Monoclinic AlGaSSe2 from first principles

This crystal was derived from Ga2SSe2 (Imm2; itself a constructed crystal) by replacing 50% of the Ga by Al in an ordered pattern, then rearranging the Ga and Al atoms into a pattern of space group Cm.

Method
The geometry is from HSE06 (VASP, 450 eV cutoff) under symmetry constraints. Single-point runs followed with G0W0@r2SCAN (VASP). Values from r2SCAN (VASP) follow a separate relaxation.

Computing times, on virtual CPUs of a shared Intel Xeon server
Method | k-points | One run
HSE06 (VASP) | 3×3×3 | 5.6 min on 12 CPUs
r2SCAN (VASP) | 5×5×4 | 3.3 min on 2 CPUs
rSCAN (VASP) | 5×5×4 | 11 min on 1 CPU
HSEsol (VASP) | 3×3×2 | 3.8 min on 8 CPUs
G0W0@r2SCAN (VASP) | 3×3×2 | 30 min on 16 CPUs
evGW0@r2SCAN (VASP) | 3×3×2 | 25 min on 16 CPUs
One run is the wall time to compute the 10-atom cell from scratch, at fixed geometry with those k-points, plus any analysis of its bands, orbitals and charges, which differs between methods. Semilocal runs correct the energies, forces and stresses of HSE06 (VASP) for a coarse k-mesh, and a single run's time leaves them out.

The G0W0@r2SCAN gap is rough, as its basis and k-mesh aren't fully converged. The formation energy's elemental references include the S8 molecule. The HSE06 k-mesh is coarse, which can put its gap about 0.05 eV off.

Properties
Method | Band gap (eV) | Formation energy (eV/atom) | Volume per atom (Å³) | Harmonic-mean electron mass (m_e)
HSE06 | 2.72 | −0.883 | 24.50 | n/a
G0W0@r2SCAN | 3.22 | n/a | n/a | n/a
r2SCAN | 2.09 | −0.908 | 24.29 | 0.239

In HSE06 the gap is indirect. The self-consistent evGW0@r2SCAN in the program VASP gives a band gap of 3.37 eV.

Stability
At 0 K, the machine-learned potential PET-OMAD-S finds no imaginary vibration in a supercell of 80 atoms.

Structure
data_AlGaSSe2
_symmetry_space_group_name_H-M 'Cm'
_symmetry_Int_Tables_number 8
_cell_length_a 6.787
_cell_length_b 11.41
_cell_length_c 6.786
_cell_angle_alpha 90
_cell_angle_beta 111.22
_cell_angle_gamma 90
loop_
_atom_site_label
_atom_site_fract_x
_atom_site_fract_y
_atom_site_fract_z
S1 0.8927 0 0.1115
S2 0.3872 0 0.6154
Ga1 0.0039 0.3432 0.5002
Al1 0.0045 0.1566 0.9995
Se1 0.3908 0.339 0.6161
Se2 0.3876 0.1635 0.1131